Relaxed crystal structures

Mg3MoN4 (P2/c), relaxed in r2SCAN:
{"group": "P2/c", "cell": {"a": 5.293, "b": 6.175, "c": 5.259, "beta": 108.68}, "sites": [["Mo", "2e", 0, 0.1666, 0.25], ["Mg", "2e", 0, 0.6381, 0.25], ["Mg", "2f", 0.5, 0.8846, 0.25], ["Mg", "2f", 0.5, 0.3777, 0.25], ["N", "4g", 0.2294, 0.119, 0.0143], ["N", "4g", 0.2406, 0.3611, 0.4864]]}

Mg3MoN4 (P-1), relaxed in r2SCAN:
{"group": "P-1", "cell": {"a": 5.345, "b": 6.151, "c": 5.302, "alpha": 88.67, "beta": 109.45, "gamma": 89.11}, "sites": [["Mo", "2i", 0.0482, 0.1569, 0.2652], ["Mg", "2i", 0.0037, 0.6315, 0.2434], ["Mg", "2i", 0.4967, 0.8764, 0.2397], ["Mg", "2i", 0.5186, 0.3794, 0.2547], ["N", "2i", 0.2407, 0.1292, 0.0243], ["N", "2i", 0.7791, 0.1096, 0.5091], ["N", "2i", 0.2472, 0.3666, 0.4918], ["N", "2i", 0.7647, 0.3514, 0.0242]]}

Mg3MoN4 (Fmm2), relaxed in r2SCAN:
{"group": "Fmm2", "cell": {"a": 6.232, "b": 8.473, "c": 6.344}, "sites": [["Mg", "4a", 0, 0, 0], ["Mg", "8b", 0.25, 0.25, 0.2447], ["Mo", "4a", 0, 0, 0.544], ["N", "8c", 0, 0.2267, 0.481], ["N", "8d", 0.2344, 0, 0.7263]]}

Mg3MoN4 (C2/m), relaxed in r2SCAN:
{"group": "C2/m", "cell": {"a": 10.143, "b": 3.047, "c": 5.272, "beta": 101.2}, "sites": [["Mo", "2a", 0, 0, 0], ["Mg", "2d", 0, 0.5, 0.5], ["Mg", "4i", 0.2481, 0, 0.741], ["N", "4i", 0.1184, 0, 0.3511], ["N", "4i", 0.6155, 0, 0.8857]]}

Mg3MoN4 (C2), relaxed in r2SCAN:
{"group": "C2", "cell": {"a": 10.198, "b": 3.128, "c": 5.263, "beta": 101.95}, "sites": [["Mg", "2a", 0, 0, 0], ["Mg", "4c", 0.2489, 0.4839, 0.2367], ["Mo", "2b", 0, 0.5946, 0.5], ["N", "4c", 0.1174, 0.4848, 0.8473], ["N", "4c", 0.1189, 0.966, 0.3827]]}

Mg3MoN4 (Pmmn), relaxed in r2SCAN:
{"group": "Pmmn", "origin": 2, "cell": {"a": 3.032, "b": 10.356, "c": 5.135}, "sites": [["Mg", "2a", 0.25, 0.25, 0.096], ["Mg", "4e", 0.25, 0.5056, 0.749], ["Mo", "2b", 0.25, 0.75, 0.3833], ["N", "4e", 0.25, 0.1311, 0.4412], ["N", "4e", 0.25, 0.6238, 0.104]]}

Mg3MoN4 (P-6m2), relaxed in r2SCAN:
{"group": "P-6m2", "cell": {"a": 3.074, "c": 9.52}, "sites": [["Mo", "1c", "1/3", "2/3", 0], ["N", "2i", "2/3", "1/3", 0.1327], ["Mg", "2g", 0, 0, 0.2728], ["N", "2h", "1/3", "2/3", 0.4032], ["Mg", "1f", "2/3", "1/3", 0.5]]}

Mg3MoN4 (P-1), relaxed in r2SCAN:
{"group": "P-1", "cell": {"a": 5.41, "b": 6.641, "c": 6.194, "alpha": 57.93, "beta": 90.22, "gamma": 70.75}, "sites": [["Mo", "2i", 0.0277, 0.2736, 0.0322], ["N", "2i", 0.8703, 0.0038, 0.0606], ["N", "2i", 0.7464, 0.5052, 0.1179], ["N", "2i", 0.2386, 0.0358, 0.3627], ["N", "2i", 0.2495, 0.4845, 0.3831], ["Mg", "2i", -0.0063, 0.7273, 0.4806], ["Mg", "2i", 0.5026, 0.2685, 0.2722], ["Mg", "2i", 0.4728, 0.7133, 0.2606]]}

Mg3MoN4 (P-1), relaxed in r2SCAN:
{"group": "P-1", "cell": {"a": 5.283, "b": 5.914, "c": 6.32, "alpha": 64.68, "beta": 91.82, "gamma": 74.89}, "sites": [["Mo", "2i", 0.9655, 0.258, 0.9374], ["N", "2i", 0.7721, 0.4528, 0.6418], ["N", "2i", 0.7469, 0.0132, 0.0999], ["N", "2i", 0.7836, 0.4955, 0.1113], ["N", "2i", 0.35, -0.0127, 0.437], ["Mg", "2i", 0.5046, 0.2732, 0.2109], ["Mg", "2i", 0.5228, 0.7582, 0.2681], ["Mg", "2i", 0.9963, 0.7443, 0.5404]]}

Mg3MoN4 (P1), relaxed in r2SCAN:
{"group": "P1", "cell": {"a": 5.308, "b": 6.934, "c": 7.495, "alpha": 111.86, "beta": 91.68, "gamma": 74.43}, "sites": [["Mo", "1a", 0.346, 0, 0.199], ["Mo", "1a", 0.3174, 0.7688, 0.7229], ["Mo", "1a", 0.0925, 0.2925, 0.9393], ["Mg", "1a", 0.0185, 0.003, 0.5008], ["Mg", "1a", 0.2069, 0.504, 0.3361], ["Mg", "1a", 0.4629, 0.2509, 0.5898], ["Mg", "1a", 0.5288, 0.4998, -0.0061], ["Mg", "1a", 0.6446, 0.7434, 0.4115], ["Mg", "1a", 0.7151, 0.0025, 0.8372], ["Mg", "1a", 0.7646, 0.2498, 0.2481], ["Mg", "1a", 0.8761, 0.4995, 0.6634], ["Mg", "1a", 0.9371, 0.761, 0.0729], ["N", "1a", 0.0625, -0.0029, 0.9919], ["N", "1a", 0.1274, 0.2335, 0.3996], ["N", "1a", 0.1964, 0.4738, 0.8376], ["N", "1a", 0.2854, 0.7675, 0.2409], ["N", "1a", 0.3742, -0.0132, 0.6649], ["N", "1a", 0.426, 0.2449, 0.0757], ["N", "1a", 0.5272, 0.5156, 0.5136], ["N", "1a", 0.5874, 0.7566, 0.9106], ["N", "1a", 0.6803, -0.0011, 0.3184], ["N", "1a", 0.8093, 0.2461, 0.76], ["N", "1a", 0.8756, 0.4904, 0.1576], ["N", "1a", 0.9815, 0.7489, 0.5942]]}

Mg3MoN4 (P-62m), relaxed in r2SCAN:
{"group": "P-62m", "cell": {"a": 5.198, "c": 10.595}, "sites": [["Mo", "1a", 0, 0, 0], ["Mo", "2c", "1/3", "2/3", 0], ["N", "6i", 0.6747, 0, 0.1192], ["Mg", "6i", 0.3643, 0, 0.2491], ["N", "4h", "1/3", "2/3", 0.366], ["Mg", "3g", 0.5598, 0, 0.5], ["N", "2e", 0, 0, 0.4437]]}
